Relaxed crystal structures

TiV2Se3 (P63/mmc), relaxed in r2SCAN+rVV10:
{"group": "P6_3/mmc", "cell": {"a": 3.724, "c": 18.354}, "sites": [["Ti", "2a", 0, 0, 0], ["V", "4e", 0, 0, 0.1679], ["Se", "2c", "1/3", "2/3", 0.25], ["Se", "4f", "2/3", "1/3", 0.0859]]}

NbV2Se3 (Cmcm), relaxed in r2SCAN+rVV10:
{"group": "Cmcm", "cell": {"a": 3.899, "b": 6.203, "c": 18.412}, "sites": [["Nb", "4a", 0, 0, 0], ["V", "8f", 0, 0.0007, 0.1679], ["Se", "4c", 0, 0.6579, 0.25], ["Se", "8f", 0, 0.3482, 0.0878]]}

CsV2Se2 (I4/mmm), relaxed in r2SCAN+rVV10:
{"group": "I4/mmm", "cell": {"a": 3.826, "c": 15.818}, "sites": [["Cs", "2a", 0, 0, 0], ["V", "4d", 0, 0.5, 0.25], ["Se", "4e", 0, 0, 0.3535]]}

V2AsSe (P-6m2), relaxed in r2SCAN+rVV10:
{"group": "P-6m2", "cell": {"a": 3.648, "c": 6.009}, "sites": [["V", "2g", 0, 0, 0.2403], ["As", "1c", "1/3", "2/3", 0], ["Se", "1f", "2/3", "1/3", 0.5]]}

V5Se6 (P-31m), relaxed in r2SCAN+rVV10:
{"group": "P-31m", "cell": {"a": 6.312, "c": 6.002}, "sites": [["V", "1a", 0, 0, 0], ["V", "2c", "1/3", "2/3", 0], ["V", "2d", "1/3", "2/3", 0.5], ["Se", "6k", 0.331, 0, 0.251]]}

V7Se8 (P-3m1), relaxed in r2SCAN+D4:
{"group": "P-3m1", "cell": {"a": 7.382, "c": 5.986}, "sites": [["V", "1a", 0, 0, 0], ["V", "3e", 0.5, 0, 0], ["V", "3f", 0.5, 0, 0.5], ["Se", "2d", "1/3", "2/3", 0.7481], ["Se", "6i", 0.1661, 0.8339, 0.2488]]}

KV6Se8 (P1), relaxed in r2SCAN+rVV10:
{"group": "P1", "cell": {"a": 3.675, "b": 9.714, "c": 9.728, "alpha": 60.31, "beta": 89.95, "gamma": 89.93}, "sites": [["K", "1a", 0, 0, 0], ["V", "1a", 0.011, 0.5214, 0.121], ["V", "1a", 0.0148, 0.1349, 0.3529], ["V", "1a", 0.0155, 0.3591, 0.5159], ["V", "1a", 0.5379, 0.4938, 0.8698], ["V", "1a", 0.5416, 0.6402, 0.4912], ["V", "1a", 0.5426, 0.8808, 0.6283], ["Se", "1a", 0.0297, 0.3113, 0.0418], ["Se", "1a", 0.0324, 0.0503, 0.6432], ["Se", "1a", 0.0326, 0.6473, 0.3084], ["Se", "1a", 0.042, 0.6723, 0.6646], ["Se", "1a", 0.5139, 0.3399, 0.3293], ["Se", "1a", 0.522, 0.7086, 0.9489], ["Se", "1a", 0.5254, 0.3462, 0.7018], ["Se", "1a", 0.5249, 0.9597, 0.3377]]}

CsV3Se3 (P21/m), relaxed in r2SCAN+D4:
{"group": "P2_1/m", "cell": {"a": 9.505, "b": 4.419, "c": 9.648, "beta": 119.49}, "sites": [["Cs", "2e", 0.1523, 0.25, 0.3367], ["V", "2e", 0.3326, 0.25, 0.025], ["V", "2e", 0.4736, 0.25, 0.8048], ["V", "2e", 0.6331, 0.25, 0.1155], ["Se", "2e", 0.1806, 0.25, 0.7277], ["Se", "2e", 0.5367, 0.25, 0.3268], ["Se", "2e", 0.7816, 0.25, 0.946]]}

CsV3TeSe2 (P21/m), relaxed in r2SCAN+D4:
{"group": "P2_1/m", "cell": {"a": 9.85, "b": 4.451, "c": 9.982, "beta": 121.62}, "sites": [["Cs", "2e", 0.175, 0.25, 0.3277], ["V", "2e", 0.3307, 0.25, 0.0204], ["V", "2e", 0.4697, 0.25, 0.8112], ["V", "2e", 0.6332, 0.25, 0.1123], ["Te", "2e", 0.1552, 0.25, 0.7035], ["Se", "2e", 0.5397, 0.25, 0.3156], ["Se", "2e", 0.7738, 0.25, 0.9498]]}

CsV3Se2S (P21/m), relaxed in r2SCAN+D4:
{"group": "P2_1/m", "cell": {"a": 9.309, "b": 4.382, "c": 9.463, "beta": 118.61}, "sites": [["Cs", "2e", 0.1453, 0.25, 0.3448], ["V", "2e", 0.3369, 0.25, 0.0319], ["V", "2e", 0.4799, 0.25, 0.8126], ["V", "2e", 0.6358, 0.25, 0.115], ["S", "2e", 0.1997, 0.25, 0.747], ["Se", "2e", 0.5416, 0.25, 0.3337], ["Se", "2e", 0.7913, 0.25, 0.9463]]}

CsV3Se3 (P21/m), relaxed in r2SCAN+rVV10:
{"group": "P2_1/m", "cell": {"a": 9.43, "b": 4.399, "c": 9.564, "beta": 119.7}, "sites": [["Cs", "2e", 0.1566, 0.25, 0.3377], ["V", "2e", 0.3365, 0.25, 0.0292], ["V", "2e", 0.4784, 0.25, 0.8126], ["V", "2e", 0.6339, 0.25, 0.114], ["Se", "2e", 0.181, 0.25, 0.7286], ["Se", "2e", 0.5418, 0.25, 0.3305], ["Se", "2e", 0.7878, 0.25, 0.9488]]}
